Relaxed surfaces of Ba3Si6O9N4 (P3)

Miller indices refer to the conventional cell with roughly a = 7.3 Å, c = 6.9 Å. A slab's termination, or an adsorbate's site, needn't be the most stable one. Unless it was free, the lattice is the bulk crystal's, which may come from another functional.

A (0001) slab (12 Ba, 16 N, 36 O and 24 Si atoms), relaxed in r2SCAN with the first 24 atoms held:
88
Lattice="7.2555 0 0 0 12.5669 0 0 0 29.3915" pbc="T T F"
Si 6.628 1.593 12.273
Si 2.562 4.944 12.273
Si 5.321 6.03 12.273
Si 3.001 7.876 12.273
Si 6.19 11.227 12.273
Si 1.693 12.313 12.273
O 6.276 1.817 13.817
O 2.544 4.527 13.817
O 5.691 6.223 13.817
O 2.649 8.101 13.817
O 6.171 10.81 13.817
O 2.063 12.506 13.817
Ba 3.628 2.094 14.279
Ba 0 8.378 14.279
Ba 0 4.189 14.696
Ba 3.628 10.472 14.696
Ba 0 0 15.564
Ba 3.628 6.283 15.564
O 4.466 0.1 16.09
O 1.481 2.365 16.09
O 4.935 3.818 16.09
O 0.839 6.384 16.09
O 5.109 8.649 16.09
O 1.308 10.101 16.09
Ba 7.222 4.133 8.529
Ba 7.214 12.28 8.986
Ba 3.583 6.601 9.074
O 4.734 0.048 9.307
O 1.269 2.267 9.338
O 4.931 4.095 9.349
O 0.949 6.229 9.346
O 4.988 8.545 9.314
O 1.285 10.219 9.297
Si 4.302 0.446 10.774
Si 1.892 2.309 10.829
Si 4.688 3.482 10.832
Si 0.631 6.752 10.846
Si 5.521 8.667 10.802
Si 1.115 9.752 10.793
N 2.629 0.783 11.205
N 5.25 1.895 11.223
N 2.985 3.62 11.198
N 6.24 7.087 11.227
N 1.649 8.127 11.193
N 6.655 9.905 11.232
N 0.002 0.005 11.904
O 0.654 2.568 11.89
O 5.524 4.441 11.888
O 1.073 5.555 11.893
N 3.626 6.279 11.903
O 4.281 8.839 11.89
O 1.891 10.714 11.897
O 4.717 11.864 11.898
Si 4.263 0.472 17.64
Si 1.885 2.373 17.642
Si 4.717 3.453 17.637
Si 0.618 6.738 17.631
Si 5.541 8.649 17.63
Si 1.108 9.739 17.634
N 2.606 0.816 18.041
N 6.674 9.904 18.045
N 5.243 1.848 18.059
N 3.02 3.612 18.069
N 6.237 7.112 18.077
N 1.607 8.135 18.059
O 5.524 4.463 18.64
O 4.252 8.876 18.647
O 0.616 2.539 18.662
O 1.083 5.557 18.652
N 3.618 6.287 18.735
O 1.92 10.747 18.672
O 4.732 11.811 18.668
N 0.007 0.001 18.84
Si 2.539 4.946 19.129
Si 5.307 6.013 19.132
Si 3.006 7.856 19.071
Si 6.225 11.215 19.108
Si 1.702 12.351 19.104
Si 6.601 1.618 19.174
O 6.087 1.808 20.647
O 2.594 4.487 20.629
O 5.706 6.338 20.622
O 2.597 8.243 20.573
O 6.119 10.596 20.586
O 2.266 12.521 20.592
Ba 0.01 8.161 20.717
Ba 3.641 2.294 20.834
Ba 3.647 10.485 20.998

A (0001) slab (6 Ba, 8 N, 18 O and 12 Si atoms), relaxed in r2SCAN with the first 12 atoms held:
44
Lattice="7.2555 0 0 -3.6278 6.2835 0 0 0 28.5234" pbc="T T F"
O -0.979 1.817 12.949
O 2.544 4.527 12.949
O -1.565 6.223 12.949
Ba 3.628 2.094 13.411
Ba 0 4.189 13.828
Ba 0 0 14.696
O 4.466 0.1 15.222
O 1.481 2.365 15.222
O 4.935 3.818 15.222
Si 4.251 0.464 16.76
Si 1.904 2.37 16.76
Si 4.728 3.45 16.76
Ba 0 0 7.942
O 1.237 2.157 8.541
O -2.378 4.134 8.541
O 1.142 6.276 8.541
Si 4.302 0.45 9.968
Si 1.866 2.333 9.968
Si 4.715 3.501 9.968
N 2.649 0.801 10.416
N 5.237 1.894 10.416
N 2.997 3.589 10.416
N 0 0 11.077
O 0.692 2.566 11.143
O -1.751 4.401 11.143
O 1.059 5.6 11.143
Si -0.618 1.609 11.387
Si 2.543 4.944 11.387
Si -1.925 6.014 11.387
N 2.615 0.835 17.259
N 5.225 1.847 17.259
N 3.044 3.602 17.259
O 0.646 2.567 17.854
O -1.728 4.44 17.854
O 1.082 5.56 17.854
N 0 0 18.024
Si -0.633 1.597 18.26
Si 2.562 4.937 18.26
Si -1.928 6.033 18.26
O -1.051 1.969 19.768
Ba 3.628 2.094 19.782
O 2.448 4.389 19.768
O -1.397 6.209 19.768
Ba 0 4.189 20.29

A (10-11) slab (9 Ba, 12 N, 27 O and 18 Si atoms), relaxed in r2SCAN with the first 24 atoms held:
66
Lattice="7.2555 0 0 -3.6278 9.2555 0 0 0 29.3586" pbc="T T F"
O 4.607 6.741 12.232
O 2.789 0.32 12.514
Ba 0 6.892 12.748
O 5.335 3.519 12.836
Si 1.066 3.484 13.479
O 2.549 2.78 13.635
Si 3.004 1.203 13.825
N 0 2.331 14.236
O 1.084 4.902 14.221
O 2.146 8.038 14.176
Si 5.562 2.747 14.276
N 4.646 1.28 14.385
Ba 3.628 5.776 14.569
N 2.017 0.583 15.138
O -1.308 7.051 15.243
Si 1.724 9.164 15.225
O 5.192 3.75 15.466
Si 0.627 1.494 15.632
Si -1.1 8.431 16.018
O 6.627 0.521 16.078
N 0.592 8.642 16.433
Ba 0 4.991 16.696
O 0.979 2.475 16.845
O 2.789 5.309 17.127
O -0.621 4.273 8.006
Ba -0.06 1.942 8.239
O 1.683 8.333 8.537
O -1.119 6.856 8.656
Si -2.439 7.639 9.037
Si -0.543 5.356 9.141
O -2.299 9.182 9.085
O 1.965 2.975 9.585
N 3.618 6.74 9.704
Si 1.887 7.254 9.692
N 1.045 5.677 9.772
Ba 3.73 0.88 10.077
Si 1.707 4.226 10.549
N -1.574 4.906 10.514
O 5.985 2.113 10.613
Si 4.262 5.748 11.015
O 1.594 8.02 11.1
Si -1.073 3.501 11.412
O 3.039 4.735 11.385
N 0.598 3.722 11.824
Ba 3.592 9.221 12.234
Ba 3.72 2.681 17.341
O -1.965 8.495 17.411
Si 0.997 8.42 18.121
O 2.489 7.749 18.265
O -1.349 3.791 18.523
Si 2.963 6.178 18.476
N -0.083 7.259 18.814
O 4.626 0.601 18.864
Si -1.766 7.711 18.872
N 4.605 6.237 18.975
Ba -0.077 1.449 19.077
Si 5.306 4.765 19.676
N 1.891 5.503 19.733
O -2.095 8.828 19.973
Si 0.476 6.424 20.281
N 4.104 3.822 20.426
Si 2.494 4.054 20.391
O 1.577 2.8 20.65
O -0.715 5.331 20.614
Ba 3.439 0.585 21.227
O 0.737 7.505 21.401

A (10-10) slab (6 Ba, 8 N, 18 O and 12 Si atoms), relaxed in r2SCAN with the first 15 atoms held:
44
Lattice="6.7957 0 0 0 7.2555 0 0 0 27.498" pbc="T T F"
Si 3.507 1.066 11.82
O 5.052 1.084 12.237
O 3.096 5.335 12.315
Ba 5.93 3.628 12.575
O 0.528 5.948 12.946
N 2.504 0.592 13.152
Si 2.067 6.155 13.315
O 3.096 2.999 14.183
Si 2.067 1.724 14.395
O 0.528 2.146 14.399
Ba 5.513 0 14.67
O 5.052 4.607 14.947
N 2.504 5.645 14.916
Si 3.507 4.255 15.171
N 2.504 1.018 15.942
O 0.645 4.956 7.583
O 2.822 6.656 7.9
Si 1.945 5.383 8.286
Ba 5.512 3.33 8.438
O 5.107 0.747 8.616
N 2.75 2.12 8.626
Si 3.519 0.658 8.841
N 2.422 4.668 9.721
Si 2.108 2.911 9.945
O 0.539 2.694 10.296
Ba 6.73 0.018 10.511
O 5.031 5.091 10.492
N 3.214 7.243 10.474
Si 3.521 5.564 10.744
O 3.043 2.558 11.297
Si 2.056 6.631 16.304
N 3.238 3.604 16.75
O 0.499 6.438 16.654
Ba 6.677 3.693 16.816
O 5.071 1.495 16.887
Si 3.526 1.917 17.017
O 3.047 6.169 17.523
Si 3.414 4.669 18.161
O 3.082 1.646 18.604
O 4.958 4.772 18.577
Ba 5.896 7.165 18.821
N 2.199 4.19 19.249
Si 1.947 2.592 19.327
O 0.641 1.816 19.661

A (20-21) slab (12 Ba, 16 N, 36 O and 24 Si atoms), relaxed in r2SCAN with the first 34 atoms held:
88
Lattice="7.2555 0 0 -3.6278 14.9736 0 0 0 28.4904" pbc="T T F"
O -1.308 7.682 11.953
O -2.649 12.628 12.035
Si -1.1 9.234 12.265
Si 3.004 1.682 12.406
N 0 2.881 12.45
Si 5.562 3.29 12.359
Ba 0 12.93 12.48
N 0.592 9.562 12.596
N 4.646 1.928 12.915
O 5.192 4.611 13.182
O 2.146 14.461 13.486
O -1.921 9.749 13.603
N 2.017 1.497 13.846
Si 0.627 2.515 14.035
Ba 0 6.17 13.97
Si 5.352 0.882 14.136
Si 1.066 9.914 14.225
O 2.789 6.606 14.282
O 1.084 11.491 14.495
O 2.549 9.292 14.591
Ba 3.628 12.43 14.557
O 6.627 1.727 14.76
O -1.308 13.851 14.805
O 0.979 3.823 14.887
Si 2.527 0.429 15.116
Si -1.693 9.458 15.211
Ba 3.628 4.125 15.332
Si 3.004 7.85 15.258
N 0 9.05 15.301
N 4.22 0.757 15.447
N 4.646 8.096 15.767
O -2.063 10.779 16.034
O 5.774 5.655 16.338
O 1.707 0.943 16.455
O 1.536 12.737 8.038
O -1.165 11.57 8.619
O -2.278 14.022 8.574
Ba 0.306 14.847 8.723
Si -2.445 12.5 8.786
O -0.625 8.887 8.853
O 5.886 1.597 9.036
Si -0.583 10.297 9.547
Si 1.873 12.19 9.479
N 3.602 11.768 9.643
Si 6.393 2.898 9.711
N 0.609 3.578 9.747
Ba 0.193 6.787 9.732
N 1.008 10.777 10.076
O 1.606 13.426 10.527
O 5.299 3.581 10.729
O 2.065 8.229 10.713
N -1.604 10.308 10.995
Si 4.25 11.285 11.208
Ba -3.575 14.88 11.181
Si 1.708 9.695 11.256
O 2.797 0.447 11.407
Si 1.098 3.787 11.364
O 2.562 3.127 11.734
O 1.19 5.35 11.738
Ba 3.622 6.434 11.866
O 3.009 10.484 11.906
N 1.945 7.585 16.664
Si 0.581 8.674 16.905
Ba 0.15 12.357 16.861
Si 5.309 7.024 17.034
O 2.88 12.79 17.041
Si 4.653 1.085 17.11
Ba -0.075 3.496 17.328
O 6.155 0.491 17.382
O 4.645 2.694 17.365
O -0.655 7.877 17.63
O 1.055 9.98 17.677
Si 2.597 6.497 17.814
Si 1.901 0.7 18.074
Ba 3.574 10.399 18.146
Si 2.899 13.996 18.141
N 3.562 0.267 18.168
O 1.791 5.214 18.216
N 4.148 6.727 18.228
N -2.655 14.297 18.599
O 1.513 2.067 18.806
N 1.868 13.676 19.392
Ba 3.513 3.227 19.748
Si -1.938 13.286 19.718
O -2.323 11.794 19.784
Si 0.667 14.76 19.765
O -0.658 13.888 20.422
O 4.456 1.155 20.565
